Relaxed structures: Fm-3m PbTe(100) on P42/mnm ZnSb2O6(100)

2 cells of PbTe(100) on 1 of ZnSb2O6(100), with [011] along [010]; the film is strained by +1.4% and +1.0% in the plane and +0.1% along its normal. The learned potential PET-MAD placed the film on the substrate, for up to three pairs of terminations. DFT then relaxed up to 6 Å on each side of the interface, with the rest of the substrate held and the rest of the film rigid, and the same atoms of each slab alone.

The interface (48 O, 14 Pb, 16 Sb, 14 Te and 8 Zn atoms), relaxed in r2SCAN+rVV10:
100
Lattice="4.6675 0 0 0 9.299 0 0 0 53.76" pbc="T T F"
O 2.943 2.947 6.683
O 2.948 6.352 6.684
O 3.112 0 6.845
Zn 2.572 4.65 7.522
Sb 2.387 1.566 7.832
Sb 2.388 7.731 7.832
O 1.287 0 8.547
O 1.242 3.003 8.626
O 1.242 6.295 8.624
O 3.666 1.577 9.296
O 3.711 4.65 9.25
O 3.665 7.724 9.297
Sb 4.65 3.098 10.131
Sb 4.65 6.203 10.13
Zn 0.031 0.002 10.184
O 0.886 4.651 11.002
O 0.945 1.612 11.053
O 0.945 7.689 11.053
O 3.228 0.001 11.608
O 3.271 3.051 11.565
O 3.272 6.248 11.566
Sb 2.334 1.559 12.483
Zn 2.334 4.65 12.483
Sb 2.334 7.74 12.483
O 1.449 0 13.368
O 1.404 3.04 13.413
O 1.404 6.259 13.413
O 3.737 1.609 13.887
O 3.783 4.65 13.932
O 3.737 7.689 13.887
Zn 0 0 14.817
Sb 0 3.091 14.817
Sb 0 6.208 14.817
O 0.93 1.609 15.747
O 0.885 4.65 15.701
O 0.93 7.689 15.747
O 3.264 3.04 16.221
O 3.264 6.259 16.221
O 3.218 0 16.266
Sb 2.334 1.559 17.15
Zn 2.334 4.65 17.15
Sb 2.334 7.74 17.15
O 1.449 0 18.035
O 1.404 3.04 18.081
O 1.404 6.259 18.081
O 3.737 1.609 18.554
O 3.783 4.65 18.6
O 3.737 7.689 18.554
Zn 0 0 19.484
Sb 0 3.091 19.484
Sb 0 6.208 19.484
O 0.958 1.589 20.356
O 0.893 4.652 20.355
O 0.942 7.681 20.413
O 3.312 3.029 20.913
O 3.27 6.266 20.935
O 3.236 9.249 20.973
Sb 2.346 1.522 21.763
Zn 2.328 4.685 21.809
Sb 2.284 7.716 21.893
O 1.359 3.034 22.566
O 1.375 0.036 22.671
O 1.269 6.268 22.776
O 3.599 1.629 23.3
O 3.635 4.649 23.371
O 3.58 7.704 23.391
Sb 0.066 3.131 23.969
Zn 0.095 0.079 24.243
Sb 4.63 6.242 24.321
O 0.964 4.58 24.937
O 0.823 7.79 25.142
O 0.666 1.8 25.184
Te 3.343 5.706 26.922
Pb 0.988 2.949 27.388
Pb 1.021 7.82 27.488
Te 3.286 0.879 27.564
Pb 3.267 0.892 30.703
Te 0.949 3.258 30.743
Te 0.946 7.865 30.831
Pb 3.285 5.55 30.87
Te 3.28 0.904 33.977
Pb 0.946 3.229 33.977
Te 3.28 5.554 33.977
Pb 0.946 7.878 33.977
Pb 3.28 0.904 37.233
Te 0.946 3.229 37.233
Pb 3.28 5.554 37.233
Te 0.946 7.878 37.233
Te 3.28 0.904 40.488
Pb 0.946 3.229 40.488
Te 3.28 5.554 40.488
Pb 0.946 7.878 40.488
Te 0.945 3.224 43.788
Te 0.945 7.873 43.788
Pb 3.285 0.906 43.886
Pb 3.285 5.556 43.886
Pb 0.939 3.242 46.851
Pb 0.939 7.892 46.851
Te 3.275 0.905 46.997
Te 3.275 5.555 46.997

The strained slab of Fm-3m PbTe(100) alone (14 Pb and 14 Te atoms), relaxed in r2SCAN+rVV10:
28
Lattice="4.6675 0 0 0 9.299 0 0 0 33.6" pbc="T T F"
Te 3.219 0.925 7.057
Te 3.219 5.574 7.058
Pb 0.783 3.298 7.217
Pb 0.783 7.947 7.217
Pb 3.205 0.935 10.165
Pb 3.205 5.585 10.165
Te 0.894 3.248 10.26
Te 0.894 7.898 10.26
Te 3.196 0.935 13.54
Pb 0.863 3.26 13.54
Te 3.196 5.585 13.54
Pb 0.863 7.909 13.54
Pb 3.196 0.935 16.796
Te 0.863 3.26 16.796
Pb 3.196 5.585 16.796
Te 0.863 7.909 16.796
Te 3.196 0.935 20.052
Pb 0.863 3.26 20.052
Te 3.196 5.585 20.052
Pb 0.863 7.909 20.052
Pb 3.201 0.937 23.45
Te 0.861 3.254 23.352
Pb 3.201 5.587 23.45
Te 0.861 7.904 23.352
Pb 0.855 3.273 26.415
Pb 0.855 7.923 26.415
Te 3.191 0.936 26.561
Te 3.191 5.585 26.561
